Relaxed structures from a DFT study of B substituting for Si at the coincidence interface of Si-terminated CoSi2(111) with Ru(0001)

They can include metastable forms and reference structures, such as a clean host or a free molecule. Learned potentials proposed many of the starting structures, and made any amorphous part.

A periodic cell (BCo35Ru52Si69), relaxed in r2SCAN with the first 34 atoms held:
157
Lattice="9.3964 3.255 0 -7.5171 6.51 0 5.6379 -1.085 23.7908" pbc="T T T"
Ru 3.912 2.855 18.976
Ru 2.38 4.944 18.976
Ru 4.955 5.226 18.976
Ru 8.289 0.727 19.127
Ru 1.214 2.445 19.085
Ru 6.659 3.095 19.085
Ru 12.126 3.571 19.127
Ru 7.745 5.472 19.127
Ru 3.374 7.486 19.085
Ru 5.478 0.576 19.239
Ru -0.377 4.727 19.239
Ru 6.146 7.722 19.239
Ru 9.387 3.257 19.702
Si 7.393 1.989 21.032
Si 11.482 2.164 21.032
Si -1.889 5.427 21.043
Si 9.285 5.617 21.032
Si 3.792 1.95 21.06
Si 1.656 5.5 21.06
Si 5.798 5.575 21.06
Co 3.749 4.342 21.362
Co 9.461 1.158 21.522
Co 7.531 4.242 21.522
Co 11.167 4.371 21.522
Co 5.596 1.034 21.928
Co -0.04 4.396 21.928
Co 5.69 7.596 21.928
Si 1.897 3.27 22.482
Si 5.603 3.274 22.482
Si 9.387 3.257 22.494
Si 3.747 6.482 22.482
Si 7.528 0.05 22.628
Si 13.093 3.25 22.628
Si 7.539 6.47 22.628
Si -1.888 5.411 0.128
Si 3.766 2.17 0.175
Si 1.862 5.391 0.178
Si 5.6 5.419 0.18
Si -0.014 2.155 0.376
Si -5.638 5.408 0.372
Si -0.008 8.667 0.368
Co -3.713 4.302 0.992
Co 3.73 4.32 0.976
Co -0.029 4.367 0.988
Co -1.923 7.546 0.974
Co 1.91 1.093 1.086
Co 7.462 4.347 1.088
Co 1.873 7.536 1.086
Si 5.586 3.215 1.781
Si 9.385 3.24 1.842
Si 1.851 3.268 1.83
Si -3.753 6.461 1.819
Si -0.039 6.494 1.819
Si 3.783 6.474 1.792
Si -1.871 3.253 1.871
Si -3.744 4.292 3.334
Si -0.015 4.312 3.326
Si 3.71 4.295 3.312
Si -1.891 7.568 3.309
Si 1.879 1.052 3.373
Si 7.504 4.329 3.377
Si 1.864 7.577 3.373
Co 5.604 3.238 4.067
Co 9.384 3.254 4.141
Co -3.744 6.469 4.112
Co -0.017 6.468 4.114
Co 3.743 6.458 4.079
Co -1.858 3.223 4.208
Co 1.825 3.206 4.158
Si 7.482 2.138 4.817
Si 3.761 8.631 4.816
Si 3.743 2.138 4.872
Si -1.877 5.395 4.931
Si 1.863 5.385 4.899
Si 5.614 5.396 4.888
Si -0.017 2.131 5.017
Si 5.575 3.239 6.354
Si 9.385 3.2 6.407
Si -0.001 6.427 6.41
Si 3.723 6.426 6.381
Si -3.7 6.472 6.395
Si -1.859 3.241 6.5
Si 1.831 3.205 6.453
Co 7.449 2.097 7.09
Co 3.804 8.596 7.09
Co 3.756 2.158 7.197
Co 1.862 5.323 7.241
Co 5.596 5.41 7.22
Co -1.861 5.402 7.285
Co -0.02 2.078 7.598
Si 1.95 0.976 7.74
Si 7.41 4.236 7.748
Si 1.867 7.544 7.818
Si 5.586 1.075 8.029
Si 5.658 7.572 8.024
Si 3.76 4.318 8.061
Si -0.015 4.339 8.151
Si 7.485 2.134 9.327
Si 3.78 8.684 9.331
Si 3.644 2.213 9.48
Si 1.921 5.429 9.528
Si 5.667 5.45 9.511
B -0.052 2.684 9.578
Si -1.896 5.535 9.561
Co 1.414 1.194 9.855
Co 7.905 4.421 9.872
Co 1.89 7.661 10.042
Co 5.704 7.656 10.447
Co 5.471 1.162 10.479
Co -0.027 4.548 10.541
Co 3.81 4.328 10.568
Si 1.657 3.118 10.908
Si 6.121 3.366 10.939
Si 7.631 6.376 10.925
Si 3.703 6.753 10.928
Si 3.285 0.175 10.964
Si 0.074 6.781 10.986
Si 9.383 3.172 11.064
Ru -1.901 5.466 12.284
Ru 1.375 1.007 12.693
Ru 7.864 4.004 12.719
Ru 2.025 8.062 12.768
Ru 4.12 1.22 12.908
Ru 6.71 1.473 12.87
Ru -0.265 3.245 12.875
Ru 0.838 5.611 12.915
Ru 6.297 6.271 12.889
Ru 4.766 8.394 12.85
Ru 2.548 3.47 12.984
Ru 5.132 3.748 12.98
Ru 3.592 5.842 13.009
Ru 2.737 0.258 14.906
Ru 1.125 2.459 14.929
Ru 6.709 3.034 14.931
Ru 9.392 3.266 14.868
Ru 7.802 5.538 14.919
Ru 0.7 7.276 14.927
Ru 3.439 7.576 14.936
Ru 5.512 0.46 14.958
Ru 3.921 2.716 15.013
Ru -0.493 4.776 14.957
Ru 2.249 5.016 15.018
Ru 5.091 5.307 15.008
Ru 6.236 7.826 14.951
Ru 4.072 1.126 17.048
Ru 9.51 1.728 17.042
Ru 2.415 3.381 16.961
Ru 5.254 3.676 16.962
Ru 7.994 3.93 17.035
Ru 10.661 4.138 17.034
Ru 3.582 5.984 16.959
Ru 6.373 6.242 17.05
Ru 6.792 1.432 17.077
Ru -0.3 3.169 17.079
Ru -1.889 5.433 17.125
Ru 0.798 5.681 17.052
Ru 4.755 8.447 17.078

A periodic cell (BCo35Ru52Si69), relaxed in r2SCAN with the first 34 atoms held:
157
Lattice="9.3964 3.255 0 -7.5171 6.51 0 5.6379 -1.085 23.7908" pbc="T T T"
Ru 3.912 2.855 18.976
Ru 2.38 4.944 18.976
Ru 4.955 5.226 18.976
Ru 8.289 0.727 19.127
Ru 1.214 2.445 19.085
Ru 6.659 3.095 19.085
Ru 12.126 3.571 19.127
Ru 7.745 5.472 19.127
Ru 3.374 7.486 19.085
Ru 5.478 0.576 19.239
Ru -0.377 4.727 19.239
Ru 6.146 7.722 19.239
Ru 9.387 3.257 19.702
Si 7.393 1.989 21.032
Si 11.482 2.164 21.032
Si -1.889 5.427 21.043
Si 9.285 5.617 21.032
Si 3.792 1.95 21.06
Si 1.656 5.5 21.06
Si 5.798 5.575 21.06
Co 3.749 4.342 21.362
Co 9.461 1.158 21.522
Co 7.531 4.242 21.522
Co 11.167 4.371 21.522
Co 5.596 1.034 21.928
Co -0.04 4.396 21.928
Co 5.69 7.596 21.928
Si 1.897 3.27 22.482
Si 5.603 3.274 22.482
Si 9.387 3.257 22.494
Si 3.747 6.482 22.482
Si 7.528 0.05 22.628
Si 13.093 3.25 22.628
Si 7.539 6.47 22.628
Si -1.89 5.428 0.129
Si 3.771 2.186 0.174
Si 1.869 5.403 0.175
Si 5.606 5.44 0.175
Si -0.014 2.175 0.367
Si -5.646 5.431 0.367
Si -0.009 8.68 0.367
Co -3.724 4.331 0.979
Co 3.747 4.341 0.968
Co -0.025 4.387 0.98
Co -1.922 7.563 0.98
Co 1.91 1.116 1.081
Co 7.462 4.363 1.081
Co 1.872 7.548 1.08
Si 5.594 3.232 1.797
Si -1.877 3.279 1.826
Si 1.863 3.296 1.797
Si 9.385 3.256 1.819
Si -3.756 6.486 1.825
Si -0.038 6.512 1.827
Si 3.783 6.495 1.797
Si -3.764 4.345 3.316
Si -0.013 4.347 3.316
Si 3.749 4.342 3.299
Si -1.891 7.594 3.316
Si 1.879 1.093 3.367
Si 7.498 4.351 3.367
Si 1.869 7.586 3.366
Co -1.897 3.27 4.125
Co 1.876 3.274 4.093
Co 5.61 3.255 4.094
Co 9.386 3.256 4.097
Co -3.756 6.513 4.124
Co -0.017 6.499 4.125
Co 3.759 6.496 4.092
Si -0.007 2.178 4.832
Si 7.497 2.171 4.832
Si 3.751 8.672 4.831
Si 3.742 2.177 4.905
Si -1.891 5.427 4.913
Si 1.877 5.427 4.905
Si 5.625 5.418 4.905
Si -1.923 3.273 6.413
Si 1.893 3.28 6.396
Si 5.597 3.269 6.397
Si 9.387 3.258 6.375
Si -3.738 6.537 6.412
Si -0.003 6.475 6.413
Si 3.757 6.481 6.396
Co 7.459 2.137 7.114
Co -0.016 2.231 7.114
Co 3.803 8.658 7.112
Co 3.749 2.202 7.251
Co -1.889 5.428 7.25
Co 1.896 5.413 7.25
Co 5.603 5.413 7.251
Si 1.85 1.084 7.844
Si 7.518 4.325 7.843
Si 1.877 7.614 7.843
Si 5.569 1.069 8.022
Si 0.004 4.4 8.021
Si 5.672 7.555 8.022
Si 3.749 4.341 8.107
Si 7.386 2.072 9.341
Si -0.038 2.325 9.34
Si 3.894 8.63 9.339
Si 3.653 2.161 9.537
Si -1.89 5.427 9.53
Si 5.686 5.351 9.537
Si 1.906 5.516 9.535
Co 1.564 0.937 10.083
Co 7.788 4.153 10.083
Co 1.89 7.938 10.082
Co 5.495 1.028 10.474
Co 0.006 4.486 10.473
Co 5.743 7.511 10.474
Co 3.748 4.344 10.605
Si 3.449 0.021 10.981
Si 1.665 3.001 10.969
Si 5.948 3.209 10.968
Si 7.638 6.243 10.981
Si 0.158 6.76 10.981
Si 3.627 6.816 10.967
B 9.386 3.257 11.314
Ru -1.891 5.429 12.278
Ru 1.319 0.939 12.73
Ru 7.908 3.942 12.728
Ru 2.015 8.146 12.729
Ru 4.122 1.197 12.916
Ru 6.709 1.436 12.867
Ru -0.25 3.232 12.868
Ru 0.838 5.588 12.916
Ru 6.284 6.239 12.918
Ru 4.784 8.358 12.867
Ru 2.547 3.459 13.013
Ru 5.113 3.745 13.013
Ru 3.583 5.824 13.012
Ru 2.74 0.24 14.915
Ru 1.119 2.448 14.939
Ru 6.704 3.009 14.938
Ru 9.385 3.257 14.888
Ru 7.805 5.517 14.916
Ru 0.702 7.264 14.915
Ru 3.425 7.568 14.938
Ru 5.508 0.45 14.964
Ru 3.918 2.7 15.023
Ru -0.499 4.764 14.966
Ru 2.244 5.015 15.024
Ru 5.084 5.308 15.023
Ru 6.238 7.812 14.964
Ru 9.507 1.718 17.041
Ru 2.414 3.376 16.964
Ru 5.253 3.67 16.964
Ru 7.991 3.922 17.04
Ru 10.658 4.13 17.042
Ru 3.577 5.984 16.965
Ru 4.071 1.119 17.055
Ru 6.794 1.426 17.081
Ru -0.303 3.163 17.081
Ru -1.889 5.428 17.127
Ru 0.796 5.675 17.054
Ru 6.377 6.234 17.053
Ru 4.751 8.441 17.081

A periodic cell (BCo35Ru52Si69), relaxed in r2SCAN with the first 34 atoms held:
157
Lattice="9.3964 3.255 0 -7.5171 6.51 0 5.6379 -1.085 23.7908" pbc="T T T"
Ru 3.912 2.855 18.976
Ru 2.38 4.944 18.976
Ru 4.955 5.226 18.976
Ru 8.289 0.727 19.127
Ru 1.214 2.445 19.085
Ru 6.659 3.095 19.085
Ru 12.126 3.571 19.127
Ru 7.745 5.472 19.127
Ru 3.374 7.486 19.085
Ru 5.478 0.576 19.239
Ru -0.377 4.727 19.239
Ru 6.146 7.722 19.239
Ru 9.387 3.257 19.702
Si 7.393 1.989 21.032
Si 11.482 2.164 21.032
Si -1.889 5.427 21.043
Si 9.285 5.617 21.032
Si 3.792 1.95 21.06
Si 1.656 5.5 21.06
Si 5.798 5.575 21.06
Co 3.749 4.342 21.362
Co 9.461 1.158 21.522
Co 7.531 4.242 21.522
Co 11.167 4.371 21.522
Co 5.596 1.034 21.928
Co -0.04 4.396 21.928
Co 5.69 7.596 21.928
Si 1.897 3.27 22.482
Si 5.603 3.274 22.482
Si 9.387 3.257 22.494
Si 3.747 6.482 22.482
Si 7.528 0.05 22.628
Si 13.093 3.25 22.628
Si 7.539 6.47 22.628
Si -1.868 5.432 0.132
Si 3.791 2.192 0.178
Si 1.891 5.411 0.178
Si 5.628 5.447 0.18
Si 0.016 2.179 0.37
Si -5.616 5.437 0.37
Si 0.02 8.688 0.371
Co -3.694 4.337 0.988
Co 0.004 4.393 0.984
Co 3.773 4.353 0.971
Co -1.895 7.57 0.981
Co 1.941 1.119 1.091
Co 7.493 4.371 1.085
Co 1.902 7.558 1.085
Si 5.625 3.241 1.792
Si -1.839 3.287 1.839
Si 1.897 3.302 1.802
Si 9.42 3.265 1.833
Si -3.722 6.493 1.84
Si -0.005 6.519 1.827
Si 3.816 6.508 1.809
Si -3.698 4.355 3.332
Si 0.051 4.36 3.325
Si 3.805 4.365 3.307
Si -1.833 7.61 3.321
Si 1.951 1.099 3.384
Si 7.574 4.369 3.376
Si 1.931 7.61 3.376
Co -1.819 3.283 4.14
Co 1.941 3.279 4.1
Co 5.679 3.281 4.082
Co 9.458 3.276 4.122
Co -3.681 6.516 4.148
Co 0.044 6.519 4.122
Co 3.819 6.527 4.109
Si 7.562 2.189 4.836
Si 0.068 2.196 4.887
Si 3.823 2.189 4.898
Si -1.811 5.436 4.941
Si 1.94 5.441 4.894
Si 5.694 5.446 4.894
Si 3.825 8.697 4.887
Si -1.808 3.282 6.438
Si 1.999 3.277 6.4
Si 5.704 3.305 6.383
Si 9.493 3.292 6.411
Si -3.627 6.547 6.448
Si 0.084 6.491 6.419
Si 3.834 6.547 6.411
Co 7.562 2.168 7.116
Co 0.113 2.23 7.195
Co 3.881 2.216 7.227
Co 1.978 5.413 7.22
Co 5.681 5.463 7.221
Co 3.888 8.734 7.201
Co -1.768 5.424 7.287
Si 7.598 4.358 7.833
Si 1.962 7.619 7.832
Si 5.716 1.082 8.036
Si 1.992 1.159 7.985
Si 5.741 7.607 8.05
Si 0.129 4.37 8.083
Si 3.843 4.365 8.074
Si 7.594 2.149 9.355
Si 3.911 8.801 9.442
Si 0.139 2.247 9.458
Si 3.917 2.251 9.506
Si 2.024 5.443 9.521
Si 5.698 5.42 9.508
Si -1.71 5.396 9.557
Co 7.652 4.317 10.042
Co 2.027 7.717 10.043
Co 2.023 1.269 10.332
Co 5.724 1.015 10.452
Co 5.821 7.569 10.461
Co 0.176 4.395 10.575
Co 3.88 4.37 10.564
Si 3.752 -0.029 10.92
Si 9.452 3.275 10.949
Si 3.801 6.736 10.917
Si 5.979 3.206 10.957
Si 7.674 6.34 10.951
Si 0.279 6.722 10.982
B 1.137 2.685 11.409
Ru -1.904 5.441 12.352
Ru 1.279 0.938 12.819
Ru 2.459 3.448 12.812
Ru 7.855 3.939 12.75
Ru 1.994 8.101 12.751
Ru 4.065 1.186 12.87
Ru 6.732 1.437 12.865
Ru -0.317 3.215 12.896
Ru 6.273 6.23 12.892
Ru 4.764 8.376 12.859
Ru 5.074 3.742 12.986
Ru 0.809 5.598 12.955
Ru 3.565 5.813 12.99
Ru 2.73 0.242 14.911
Ru 5.489 0.458 14.937
Ru 6.672 3.001 14.932
Ru 9.348 3.243 14.892
Ru 7.771 5.503 14.928
Ru 0.698 7.27 14.936
Ru 3.411 7.561 14.928
Ru 6.224 7.805 14.94
Ru 1.12 2.466 14.955
Ru 3.853 2.71 14.973
Ru -0.513 4.769 15
Ru 2.234 4.963 14.99
Ru 5.062 5.305 15.004
Ru 5.224 3.664 16.949
Ru 4.062 1.133 17.045
Ru 9.501 1.718 17.046
Ru 2.412 3.373 16.968
Ru 7.972 3.915 17.043
Ru 10.642 4.13 17.047
Ru 3.564 5.972 16.953
Ru 6.362 6.233 17.046
Ru 6.78 1.42 17.073
Ru -0.314 3.159 17.081
Ru -1.911 5.432 17.122
Ru 0.801 5.669 17.053
Ru 4.748 8.433 17.074

A periodic cell (BCo35Ru52Si69), relaxed in r2SCAN with the first 34 atoms held:
157
Lattice="9.3964 3.255 0 -7.5171 6.51 0 5.6379 -1.085 23.7908" pbc="T T T"
Ru 3.912 2.855 18.976
Ru 2.38 4.944 18.976
Ru 4.955 5.226 18.976
Ru 8.289 0.727 19.127
Ru 1.214 2.445 19.085
Ru 6.659 3.095 19.085
Ru 12.126 3.571 19.127
Ru 7.745 5.472 19.127
Ru 3.374 7.486 19.085
Ru 5.478 0.576 19.239
Ru -0.377 4.727 19.239
Ru 6.146 7.722 19.239
Ru 9.387 3.257 19.702
Si 7.393 1.989 21.032
Si 11.482 2.164 21.032
Si -1.889 5.427 21.043
Si 9.285 5.617 21.032
Si 3.792 1.95 21.06
Si 1.656 5.5 21.06
Si 5.798 5.575 21.06
Co 3.749 4.342 21.362
Co 9.461 1.158 21.522
Co 7.531 4.242 21.522
Co 11.167 4.371 21.522
Co 5.596 1.034 21.928
Co -0.04 4.396 21.928
Co 5.69 7.596 21.928
Si 1.897 3.27 22.482
Si 5.603 3.274 22.482
Si 9.387 3.257 22.494
Si 3.747 6.482 22.482
Si 7.528 0.05 22.628
Si 13.093 3.25 22.628
Si 7.539 6.47 22.628
Si -1.897 5.442 0.133
Si 3.76 2.199 0.178
Si 1.86 5.418 0.182
Si 5.598 5.452 0.18
Si -0.023 2.195 0.37
Si -5.658 5.451 0.372
Si -0.018 8.7 0.371
Co -3.734 4.347 0.981
Co -0.035 4.409 0.99
Co 3.735 4.356 0.972
Co -1.931 7.582 0.984
Co 1.897 1.134 1.088
Co 7.454 4.385 1.089
Co 1.86 7.57 1.087
Si -1.888 3.302 1.839
Si 1.846 3.316 1.812
Si 5.583 3.256 1.802
Si 9.372 3.28 1.839
Si -3.768 6.506 1.825
Si -0.051 6.539 1.841
Si 3.772 6.514 1.794
Si -3.787 4.378 3.323
Si -0.036 4.393 3.333
Si 3.72 4.375 3.308
Si -1.916 7.639 3.326
Si 1.846 1.134 3.379
Si 7.479 4.395 3.382
Si 1.836 7.64 3.38
Co -1.916 3.314 4.144
Co 1.841 3.307 4.115
Co 5.592 3.302 4.1
Co 9.355 3.307 4.132
Co 3.722 6.537 4.086
Co -3.784 6.551 4.12
Co -0.046 6.56 4.144
Si 3.725 8.714 4.844
Si -0.04 2.226 4.901
Si 3.722 2.219 4.9
Si 7.467 2.224 4.897
Si -1.916 5.477 4.919
Si 1.837 5.471 4.905
Si 5.594 5.472 4.903
Si -1.958 3.326 6.436
Si 1.841 3.313 6.416
Si 9.339 3.334 6.422
Si 5.578 3.35 6.402
Si 3.699 6.548 6.386
Si -3.766 6.593 6.418
Si -0.046 6.576 6.444
Co 3.755 8.722 7.125
Co -0.072 2.273 7.222
Co 3.745 2.26 7.232
Co 7.427 2.264 7.212
Co -1.917 5.49 7.242
Co 1.84 5.457 7.236
Co 5.545 5.497 7.236
Si 1.834 1.146 7.843
Si 1.835 7.668 7.851
Si 7.439 4.445 7.999
Si 5.615 7.654 8.027
Si 5.578 1.136 8.055
Si -0.042 4.433 8.052
Si 3.7 4.402 8.077
Si 3.758 8.755 9.361
Si 3.684 2.247 9.515
Si -0.19 2.346 9.506
Si 7.443 2.296 9.455
Si -1.924 5.467 9.504
Si 1.841 5.501 9.523
Si 5.512 5.529 9.506
Co 1.722 1.154 10.057
Co 1.845 7.757 10.071
Co 7.369 4.575 10.358
Co 5.507 1.05 10.479
Co -0.09 4.491 10.487
Co 5.72 7.62 10.47
Co 3.696 4.416 10.617
Si 1.673 3.188 10.928
Si 5.701 3.208 10.917
B -1.764 3.366 10.944
Si 3.439 0.071 10.987
Si 9.313 3.344 10.963
Si 0.08 6.741 10.968
Si 3.647 6.834 10.963
Ru -1.899 5.379 12.241
Ru 6.423 6.152 12.691
Ru 1.367 0.932 12.756
Ru -0.308 3.195 12.805
Ru 2.016 8.108 12.753
Ru 4.143 1.193 12.921
Ru 6.724 1.432 12.886
Ru 7.898 3.889 12.855
Ru 0.847 5.569 12.896
Ru 4.784 8.332 12.851
Ru 2.549 3.44 13.013
Ru 5.122 3.721 13.027
Ru 3.589 5.81 13.004
Ru 2.756 0.227 14.916
Ru 1.109 2.442 14.917
Ru 9.408 3.232 14.889
Ru -0.49 4.732 14.932
Ru 7.798 5.51 14.902
Ru 0.711 7.244 14.915
Ru 3.436 7.55 14.928
Ru 6.263 7.768 14.902
Ru 5.516 0.441 14.972
Ru 3.922 2.689 15.033
Ru 6.692 2.988 14.97
Ru 2.253 4.997 15.016
Ru 5.117 5.33 14.991
Ru 9.516 1.704 17.035
Ru 2.41 3.366 16.961
Ru 5.246 3.685 16.963
Ru 7.999 3.916 17.043
Ru 10.666 4.128 17.038
Ru 0.798 5.665 17.048
Ru 3.591 5.973 16.954
Ru 6.384 6.236 17.044
Ru 4.076 1.108 17.054
Ru 6.8 1.411 17.081
Ru -0.301 3.16 17.075
Ru -1.885 5.41 17.113
Ru 4.767 8.425 17.072

A periodic cell (BCo35Ru52Si69), relaxed in r2SCAN with the first 34 atoms held:
157
Lattice="9.3964 3.255 0 -7.5171 6.51 0 5.6379 -1.085 23.7908" pbc="T T T"
Ru 3.912 2.855 18.976
Ru 2.38 4.944 18.976
Ru 4.955 5.226 18.976
Ru 8.289 0.727 19.127
Ru 1.214 2.445 19.085
Ru 6.659 3.095 19.085
Ru 12.126 3.571 19.127
Ru 7.745 5.472 19.127
Ru 3.374 7.486 19.085
Ru 5.478 0.576 19.239
Ru -0.377 4.727 19.239
Ru 6.146 7.722 19.239
Ru 9.387 3.257 19.702
Si 7.393 1.989 21.032
Si 11.482 2.164 21.032
Si -1.889 5.427 21.043
Si 9.285 5.617 21.032
Si 3.792 1.95 21.06
Si 1.656 5.5 21.06
Si 5.798 5.575 21.06
Co 3.749 4.342 21.362
Co 9.461 1.158 21.522
Co 7.531 4.242 21.522
Co 11.167 4.371 21.522
Co 5.596 1.034 21.928
Co -0.04 4.396 21.928
Co 5.69 7.596 21.928
Si 1.897 3.27 22.482
Si 5.603 3.274 22.482
Si 9.387 3.257 22.494
Si 3.747 6.482 22.482
Si 7.528 0.05 22.628
Si 13.093 3.25 22.628
Si 7.539 6.47 22.628
Si -1.889 5.428 0.127
Si 3.77 2.187 0.173
Si 1.871 5.403 0.174
Si 5.606 5.439 0.174
Si -0.013 2.172 0.365
Si -5.647 5.432 0.365
Si -0.006 8.681 0.365
Co -3.726 4.33 0.974
Co 3.748 4.341 0.968
Co -0.023 4.386 0.975
Co -1.92 7.566 0.975
Co 1.908 1.114 1.079
Co 7.464 4.362 1.079
Co 1.873 7.55 1.078
Si 5.596 3.233 1.795
Si -1.876 3.28 1.809
Si 1.864 3.295 1.794
Si 9.385 3.256 1.822
Si -3.755 6.486 1.807
Si -0.038 6.512 1.808
Si 3.784 6.494 1.794
Si -3.768 4.341 3.309
Si -0.007 4.344 3.309
Si 3.749 4.343 3.297
Si -1.891 7.601 3.309
Si 1.872 1.094 3.363
Si 7.502 4.345 3.363
Si 1.873 7.594 3.363
Co -1.895 3.261 4.097
Co 1.879 3.266 4.091
Co 5.615 3.262 4.093
Co 9.386 3.257 4.106
Co -3.764 6.516 4.095
Co -0.01 6.506 4.096
Co 3.751 6.498 4.091
Si -0.01 2.181 4.838
Si 7.498 2.166 4.837
Si 3.756 8.675 4.837
Si 3.751 2.175 4.893
Si -1.89 5.427 4.856
Si 1.87 5.421 4.892
Si 5.623 5.428 4.893
Si -1.935 3.273 6.385
Si 1.895 3.253 6.391
Si 5.618 3.287 6.393
Si 9.386 3.259 6.387
Si -3.733 6.548 6.384
Si 0.002 6.467 6.384
Si 3.731 6.493 6.391
Co 7.471 2.122 7.123
Co -0.038 2.228 7.125
Co 3.81 8.678 7.123
Co 3.795 2.196 7.237
Co -1.89 5.428 7.161
Co 1.866 5.375 7.236
Co 5.584 5.459 7.239
Si 1.853 1.113 7.84
Si 7.491 4.314 7.841
Si 1.899 7.597 7.839
Si 5.61 0.996 8.052
Si 3.748 4.342 8.081
Si -0.082 4.402 8.051
Si 5.714 7.629 8.052
B -1.891 5.432 9.149
Si 7.527 2.067 9.349
Si 3.83 8.756 9.349
Si -0.117 2.209 9.351
Si 3.763 2.173 9.518
Si 1.861 5.416 9.517
Si 5.619 5.446 9.519
Co 1.76 1.187 10.079
Co 7.472 4.203 10.081
Co 2.005 7.644 10.076
Co 5.574 0.715 10.409
Co -0.302 4.573 10.409
Co 5.968 7.738 10.409
Co 3.748 4.344 10.598
Si 5.793 2.958 10.923
Si 1.528 3.261 10.923
Si 9.384 3.258 10.948
Si 3.915 6.807 10.924
Si 3.427 0.073 11.008
Si 7.604 6.206 11.005
Si 0.21 6.754 11.007
Ru 1.353 0.947 12.752
Ru 7.883 3.967 12.752
Ru -1.889 5.427 12.799
Ru 2.008 8.111 12.751
Ru 4.135 1.199 12.928
Ru 6.723 1.423 12.877
Ru -0.269 3.226 12.877
Ru 0.834 5.577 12.927
Ru 6.276 6.248 12.927
Ru 4.788 8.377 12.878
Ru 2.533 3.463 12.977
Ru 5.116 3.731 12.976
Ru 3.594 5.832 12.978
Ru 2.735 0.251 14.927
Ru 1.121 2.45 14.93
Ru 6.7 3.01 14.931
Ru 9.387 3.255 14.87
Ru 7.797 5.509 14.927
Ru 0.715 7.263 14.927
Ru 3.426 7.563 14.931
Ru 5.509 0.463 14.975
Ru 3.923 2.715 15.011
Ru -0.488 4.757 14.975
Ru 2.254 5.004 15.012
Ru 5.071 5.303 15.012
Ru 6.228 7.804 14.974
Ru 9.51 1.72 17.045
Ru 2.415 3.375 16.962
Ru 5.253 3.672 16.963
Ru 7.991 3.918 17.043
Ru 10.655 4.134 17.044
Ru 3.577 5.982 16.963
Ru 4.067 1.129 17.05
Ru 6.795 1.431 17.076
Ru -0.297 3.16 17.076
Ru -1.89 5.428 17.146
Ru 0.805 5.673 17.05
Ru 6.37 6.227 17.05
Ru 4.747 8.438 17.077
